Relaxed structures: P-43m Cu3VSe4(110) on I-42d CuGaSe2(110)

2 cells of Cu3VSe4(110) on 2 of CuGaSe2(110), with [1-10] along [1-10]; the film is strained by +0.9% and −0.5% in the plane and −0.1% along its normal. The learned potential PET-MAD placed the film on the substrate, for up to three pairs of terminations. DFT then relaxed up to 6 Å on each side of the interface, with the rest of the substrate held and the rest of the film rigid, and the same atoms of each slab alone.

The interface (60 Cu, 24 Ga, 96 Se and 12 V atoms), relaxed in r2SCAN+rVV10:
192
Lattice="4.6083 6.4309 0 -8.9742 6.4309 0 0 0 61.44" pbc="T T F"
Se -3.401 2.473 6.954
Se -5.584 8.904 6.954
Se -7.938 5.701 7.296
Se -1.146 5.7 7.296
Cu -1.494 3.41 7.9
Ga -5.898 6.819 7.875
Ga 0.893 6.819 7.875
Cu -3.676 9.841 7.9
Cu -6.474 9.459 9.096
Cu 0.317 9.459 9.096
Se 0.098 2.423 9.309
Se -4.485 5.522 9.304
Se 2.306 5.522 9.304
Ga -2.25 6.434 9.293
Ga 4.541 6.435 9.293
Se -2.085 8.853 9.309
Cu -5.586 6.423 11.249
Cu 1.205 6.423 11.249
Se -5.537 8.832 11.24
Se 1.254 8.832 11.24
Ga -1.067 3.226 11.264
Se -7.863 5.647 11.284
Se -1.071 5.647 11.284
Ga -3.25 9.657 11.264
Cu 0 0 13.243
Ga -4.487 3.215 13.243
Ga 2.304 3.215 13.243
Se -4.448 5.639 13.228
Se 2.343 5.639 13.228
Cu -2.183 6.431 13.243
Se 0.021 2.399 13.258
Se -2.161 8.83 13.258
Se -3.356 2.424 15.236
Cu -1.091 3.215 15.221
Se -1.07 5.615 15.205
Ga -5.579 6.431 15.221
Ga 1.213 6.431 15.221
Se -5.539 8.855 15.236
Cu -3.274 9.646 15.221
Se -3.253 12.045 15.205
Ga 0 0 17.199
Se 0.039 2.424 17.183
Cu -4.487 3.215 17.199
Cu 2.304 3.215 17.199
Se -4.466 5.615 17.214
Se 2.326 5.615 17.214
Ga -2.183 6.431 17.199
Se -2.144 8.855 17.183
Ga -1.091 3.215 19.176
Se -7.843 5.639 19.192
Se -1.052 5.639 19.192
Cu -5.579 6.431 19.176
Cu 1.213 6.431 19.176
Se -5.557 8.83 19.161
Se 1.234 8.83 19.161
Ga -3.274 9.646 19.176
Se -4.448 5.639 21.139
Se 2.343 5.639 21.139
Cu 0 0 21.154
Se 0.021 2.399 21.17
Ga -4.487 3.215 21.154
Ga 2.304 3.215 21.154
Cu -2.183 6.431 21.154
Se -2.161 8.83 21.17
Se -3.356 2.424 23.148
Cu -1.091 3.215 23.132
Se -1.07 5.615 23.117
Ga -5.579 6.431 23.132
Ga 1.213 6.431 23.132
Se -5.539 8.855 23.148
Cu -3.274 9.646 23.132
Se -3.253 12.045 23.117
Ga 0.004 0.019 25.1
Se 0.026 2.441 25.097
Se -4.454 5.614 25.132
Se 2.333 5.609 25.12
Ga -2.174 6.43 25.109
Se -2.15 8.854 25.082
Cu -6.675 9.635 25.118
Cu 0.118 9.642 25.116
Se -7.768 5.61 27.036
Ga -3.391 9.621 27.029
Ga -1.06 3.236 27.129
Se -1.053 5.662 27.113
Cu 1.218 6.39 27.093
Se -5.62 8.727 27.076
Se 1.255 8.812 27.066
Cu -5.409 6.264 27.258
Ga -4.74 3.684 28.497
Cu -0.148 0.298 28.558
Ga 2.214 3.384 28.935
Se 2.405 5.749 29.047
Cu -2.381 6.38 28.965
Se -2.158 8.835 28.965
Se -0.037 2.53 29.182
Se -4.6 5.76 29.425
Cu 1.115 6.018 30.938
Cu -3.443 9.226 30.862
Se -5.741 8.779 31.004
Se -1.182 5.728 31.052
Se -0.176 2.709 32.924
Cu 2.113 3.352 32.935
Se -2.377 9.042 32.941
V -0.106 5.006 32.996
Se 2.156 5.743 32.998
Se -4.577 5.931 32.991
Cu -2.308 6.654 32.976
V -4.588 8.21 33.002
Cu -1.242 3.418 34.923
Se -1.197 5.817 34.918
Cu -5.725 6.638 34.936
Cu 1.047 6.628 34.929
Se -5.699 9.027 34.889
Cu -3.458 9.862 34.926
Se -3.485 2.584 34.953
Se -7.973 5.813 34.954
Cu -0.146 0.186 36.875
V -2.386 1.796 36.873
Se -0.17 2.575 36.871
Cu -4.633 3.401 36.875
V -6.873 5.012 36.873
Se -4.657 5.791 36.871
Se 2.194 5.875 36.875
Se -2.293 9.09 36.875
Se -3.48 2.584 38.798
Cu -1.239 3.407 38.834
Se -7.967 5.799 38.798
Cu -5.726 6.623 38.834
Cu 1.063 6.626 38.832
Cu -3.424 9.841 38.832
Se -1.177 5.796 38.867
Se -5.664 9.012 38.867
Se -0.11 2.659 40.795
Cu 2.158 3.401 40.795
V -0.081 5.012 40.793
Se 2.134 5.791 40.791
Se -4.597 5.875 40.795
Cu -2.329 6.617 40.795
V -4.569 8.227 40.793
Se -2.353 9.006 40.791
Se -1.176 5.799 42.718
Se -5.663 9.015 42.718
Se -3.481 2.581 42.787
Cu -1.241 3.41 42.752
Se -7.968 5.796 42.787
Cu -5.728 6.626 42.752
Cu 1.065 6.623 42.754
Cu -3.422 9.838 42.754
Cu -0.146 0.186 44.715
V -2.386 1.796 44.713
Se -0.17 2.575 44.711
Cu -4.633 3.401 44.715
V -6.873 5.012 44.713
Se -4.657 5.791 44.711
Se 2.194 5.875 44.715
Se -2.293 9.09 44.715
Se -3.48 2.584 46.638
Se -7.967 5.799 46.638
Cu -1.239 3.407 46.674
Se -1.177 5.796 46.707
Cu -5.726 6.623 46.674
Cu 1.063 6.626 46.672
Se -5.664 9.012 46.707
Cu -3.424 9.841 46.672
Se -0.11 2.659 48.634
Cu 2.158 3.401 48.635
V -0.081 5.012 48.633
Se 2.134 5.791 48.631
Se -4.597 5.875 48.634
Cu -2.329 6.617 48.635
V -4.569 8.227 48.633
Se -2.353 9.006 48.631
Se -3.499 2.554 50.628
Cu -1.269 3.416 50.582
Se -7.986 5.769 50.628
Se -1.177 5.802 50.553
Cu -5.756 6.632 50.582
Cu 1.087 6.587 50.617
Se -5.664 9.017 50.553
Cu -3.4 9.803 50.617
V -2.384 1.768 52.54
Se -0.099 2.592 52.491
V -6.871 4.983 52.54
Se -4.586 5.808 52.491
Cu -0.14 0.177 52.57
Cu -4.627 3.392 52.57
Se 2.175 5.925 52.63
Se -2.312 9.141 52.63
Cu -1.491 3.646 53.979
Cu -5.978 6.861 53.979
Se -3.449 2.593 54.474
Se -7.936 5.809 54.474

The strained slab of P-43m Cu3VSe4(110) alone (36 Cu, 48 Se and 12 V atoms), relaxed in r2SCAN+rVV10:
96
Lattice="4.6083 6.4309 0 -8.9742 6.4309 0 0 0 38.4" pbc="T T F"
Se -1.18 5.822 7.486
Se -5.667 9.04 7.486
Cu 0.883 6.713 7.829
Cu -3.606 9.935 7.833
Se -0.134 2.743 9.327
Se -4.621 5.958 9.326
Cu 2.151 3.428 9.403
V -0.101 5.028 9.425
Cu -2.336 6.643 9.401
V -4.588 8.244 9.425
Se 2.185 5.838 9.486
Se -2.301 9.054 9.486
Cu -1.225 3.399 11.336
Se -1.219 5.8 11.346
Cu -5.712 6.614 11.335
Se -5.705 9.014 11.347
Se -3.489 2.601 11.402
Se -7.976 5.816 11.402
Cu 1.011 6.642 11.398
Cu -3.476 9.857 11.398
Cu -0.151 0.201 13.322
V -2.391 1.812 13.32
Se -0.175 2.591 13.318
Cu -4.638 3.417 13.322
V -6.878 5.027 13.32
Se -4.662 5.806 13.318
Se 2.189 5.89 13.321
Se -2.298 9.106 13.321
Se -3.485 2.599 15.245
Se -7.972 5.815 15.245
Cu -1.244 3.423 15.281
Se -1.182 5.812 15.314
Cu -5.731 6.638 15.281
Cu 1.058 6.641 15.279
Se -5.669 9.027 15.314
Cu -3.429 9.857 15.279
Se -0.115 2.675 17.241
Cu 2.153 3.417 17.241
V -0.086 5.027 17.24
Se 2.129 5.806 17.238
Se -4.602 5.89 17.241
Cu -2.334 6.632 17.241
V -4.574 8.243 17.24
Se -2.358 9.021 17.238
Se -3.486 2.596 19.234
Cu -1.246 3.426 19.199
Se -7.973 5.812 19.234
Se -1.181 5.815 19.165
Cu -5.733 6.641 19.199
Cu 1.061 6.638 19.201
Se -5.668 9.03 19.165
Cu -3.427 9.854 19.201
Cu -0.151 0.201 21.161
V -2.391 1.812 21.16
Se -0.175 2.591 21.158
Cu -4.638 3.417 21.161
V -6.878 5.027 21.16
Se -4.662 5.806 21.158
Se 2.189 5.89 21.161
Se -2.298 9.106 21.161
Se -3.485 2.599 23.085
Cu -1.244 3.423 23.121
Se -7.972 5.815 23.085
Cu -5.731 6.638 23.121
Cu 1.058 6.641 23.119
Cu -3.429 9.857 23.119
Se -1.182 5.812 23.154
Se -5.669 9.027 23.154
Se -0.115 2.675 25.081
Cu 2.153 3.417 25.081
V -0.086 5.027 25.08
Se 2.129 5.806 25.078
Se -4.602 5.89 25.081
Cu -2.334 6.632 25.081
V -4.574 8.243 25.08
Se -2.358 9.021 25.078
Cu -1.274 3.432 27.028
Se -1.182 5.817 27
Cu -5.761 6.647 27.028
Se -5.669 9.033 27
Se -3.504 2.569 27.075
Se -7.991 5.785 27.075
Cu 1.082 6.602 27.064
Cu -3.405 9.818 27.064
Se -0.104 2.608 28.938
Se -4.591 5.823 28.938
Cu -0.145 0.192 29.016
V -2.389 1.783 28.986
Cu -4.632 3.408 29.016
V -6.876 4.999 28.986
Se 2.17 5.941 29.077
Se -2.317 9.156 29.077
Cu -1.496 3.661 30.425
Cu -5.983 6.876 30.425
Se -3.454 2.609 30.921
Se -7.941 5.824 30.921
